Relaxed structures: CaIn2Si2

Biaxial strain was applied to CaIn2Si2 in the (001) plane. Positive strain is tensile. Indices refer to the conventional cell of the ordered crystal (P4mm). The atoms and the rest of the lattice relaxed, so that the only stress is the imposed one.

CaIn2Si2 (P4mm), relaxed in AM05 (Quantum ESPRESSO):
{"group": "P4mm", "cell": {"a": 4.36, "c": 7.18}, "sites": [["Ca", "1b", 0.5, 0.5, 0.428], ["In", "2c", 0, 0.5, 0.0621], ["Si", "1a", 0, 0, 0.3212], ["Si", "1b", 0.5, 0.5, 0.8425]]}

CaIn2Si2 (P4mm), -1% biaxial strain in the (001) plane, relaxed in r2SCAN (VASP):
{"group": "P4mm", "cell": {"a": 4.343, "c": 7.283}, "sites": [["Ca", "1b", 0.5, 0.5, 0.4341], ["In", "2c", 0, 0.5, 0.0607], ["Si", "1a", 0, 0, 0.3168], ["Si", "1b", 0.5, 0.5, 0.8435]]}

CaIn2Si2 (P4mm), -1% biaxial strain in the (001) plane, relaxed in PBEsol (GPAW):
{"group": "P4mm", "cell": {"a": 4.306, "c": 7.196}, "sites": [["Ca", "1b", 0.5, 0.5, 0.4294], ["In", "2c", 0, 0.5, 0.062], ["Si", "1a", 0, 0, 0.3218], ["Si", "1b", 0.5, 0.5, 0.8406]]}

CaIn2Si2 (P4mm), -1% biaxial strain in the (001) plane, relaxed in AM05 (Quantum ESPRESSO):
{"group": "P4mm", "cell": {"a": 4.315, "c": 7.226}, "sites": [["Ca", "1b", 0.5, 0.5, 0.4288], ["In", "2c", 0, 0.5, 0.0623], ["Si", "1a", 0, 0, 0.3209], ["Si", "1b", 0.5, 0.5, 0.8416]]}

CaIn2Si2 (P4mm), +1% biaxial strain in the (001) plane, relaxed in r2SCAN (VASP):
{"group": "P4mm", "cell": {"a": 4.431, "c": 7.196}, "sites": [["Ca", "1b", 0.5, 0.5, 0.4324], ["In", "2c", 0, 0.5, 0.0603], ["Si", "1a", 0, 0, 0.3172], ["Si", "1b", 0.5, 0.5, 0.8456]]}

CaIn2Si2 (P4mm), +1% biaxial strain in the (001) plane, relaxed in AM05 (Quantum ESPRESSO):
{"group": "P4mm", "cell": {"a": 4.402, "c": 7.137}, "sites": [["Ca", "1b", 0.5, 0.5, 0.4271], ["In", "2c", 0, 0.5, 0.0619], ["Si", "1a", 0, 0, 0.3213], ["Si", "1b", 0.5, 0.5, 0.8436]]}

CaIn2Si2 (P4mm), +2% biaxial strain in the (001) plane, relaxed in r2SCAN (VASP):
{"group": "P4mm", "cell": {"a": 4.474, "c": 7.15}, "sites": [["Ca", "1b", 0.5, 0.5, 0.4315], ["In", "2c", 0, 0.5, 0.0601], ["Si", "1a", 0, 0, 0.3173], ["Si", "1b", 0.5, 0.5, 0.8467]]}

CaIn2Si2 (P4mm), +2% biaxial strain in the (001) plane, relaxed in AM05 (Quantum ESPRESSO):
{"group": "P4mm", "cell": {"a": 4.446, "c": 7.088}, "sites": [["Ca", "1b", 0.5, 0.5, 0.4261], ["In", "2c", 0, 0.5, 0.0617], ["Si", "1a", 0, 0, 0.3215], ["Si", "1b", 0.5, 0.5, 0.8448]]}

CaIn2Si2 (P4mm), +2% biaxial strain in the (001) plane, other dimensions held, relaxed in r2SCAN (VASP):
{"group": "P4mm", "cell": {"a": 4.474, "c": 7.24}, "sites": [["Ca", "1b", 0.5, 0.5, 0.433], ["In", "2c", 0, 0.5, 0.0603], ["Si", "1a", 0, 0, 0.3146], ["Si", "1b", 0.5, 0.5, 0.8477]]}

CaIn2Si2 (P4mm), +2% biaxial strain in the (001) plane, other dimensions held, relaxed in PBEsol (GPAW):
{"group": "P4mm", "cell": {"a": 4.436, "c": 7.152}, "sites": [["Ca", "1b", 0.5, 0.5, 0.4283], ["In", "2c", 0, 0.5, 0.0616], ["Si", "1a", 0, 0, 0.3195], ["Si", "1b", 0.5, 0.5, 0.8448]]}

CaIn2Si2 (P4mm), +2% biaxial strain in the (001) plane, other dimensions held, relaxed in AM05 (Quantum ESPRESSO):
{"group": "P4mm", "cell": {"a": 4.446, "c": 7.185}, "sites": [["Ca", "1b", 0.5, 0.5, 0.4275], ["In", "2c", 0, 0.5, 0.0619], ["Si", "1a", 0, 0, 0.3186], ["Si", "1b", 0.5, 0.5, 0.8458]]}
